Computed properties of Tl2ZnGeS4 (I-42m)

Tl2ZnGeS4 was modelled from Tl2CdGeS4 (I-42m; itself a constructed crystal) by replacing Cd by Zn.

How was it computed?
The geometry is from r2SCAN (our DFT code, 500 eV cutoff) under symmetry constraints. Single-point runs followed with G0W0@HSE06 (VASP). Values from PBEsol (our DFT code) follow a separate relaxation.

Computing times, on virtual CPUs of a shared AMD EPYC server
Method | k-points | One run
r2SCAN (our DFT code) | 5×5×5 | 38 s on 1 CPU
PBEsol (our DFT code) | 5×5×5 | 25 s on 1 CPU
SCAN+rVV10 (VASP) | 5×5×5 | not given
r2SCAN+SOC (our DFT code) | 5×5×5 | 67 s on 1 CPU
TPSSh (VASP) | 3×3×3 | not given
HSE06 (VASP) | 3×3×3 | not given
G0W0@HSE06 (VASP) | 2×2×2 | not given
evGW0@PBEsol (VASP) | 2×2×2 | not given
One run is the wall time to compute the 8-atom cell from scratch, at fixed geometry with those k-points, plus any analysis of its bands, orbitals and charges, which differs between methods. Semilocal runs correct the energies, forces and stresses of TPSSh (VASP) and HSE06 (VASP) for a coarse k-mesh, and a single run's time leaves them out.

A machine-learned potential finds that this structure, once disturbed, distorts and gains at least 11 meV per atom. The G0W0@HSE06 gap is rough, as its basis and k-mesh aren't fully converged. Spin-orbit coupling is left out of the properties listed below, though the crystal holds Tl. The formation energy's elemental references include the S8 molecule.

Where are the atoms?
The crystal is tetragonal (I-42m). Its primitive cell in extended XYZ format, in Å:
8
Lattice="-3.9211 3.9211 3.1241 3.9211 -3.9211 3.1241 3.9211 3.9211 -3.1241" pbc="T T T"
S -1.204 1.204 1.671
S 1.204 1.204 4.577
S 1.204 -1.204 1.671
S 2.717 2.717 1.453
Ge 0 0 3.124
Zn 0 0 0
Tl 3.921 0 0
Tl 0 3.921 0

What does the calculation predict?
Property | r2SCAN | G0W0@HSE06 | PBEsol
Band gap (eV) | 1.06 | 1.78 | 0.52
Formation energy (eV/atom) | −0.612 | n/a | −0.486
Volume per atom (Å³) | 24.02 | n/a | 22.88
Harmonic-mean electron mass (m_e) | 0.332 | n/a | 0.323

In r2SCAN the valence edge is mainly S p and Tl s; the conduction edge is mainly Tl p. The self-consistent evGW0@PBEsol in the program VASP gives a band gap of 1.60 eV.

What is known of its stability?
At 0 K, r2SCAN finds a vibration that is very soft or unstable, though local-orbital LDA in the program CP2K finds no imaginary vibration at the zone centre.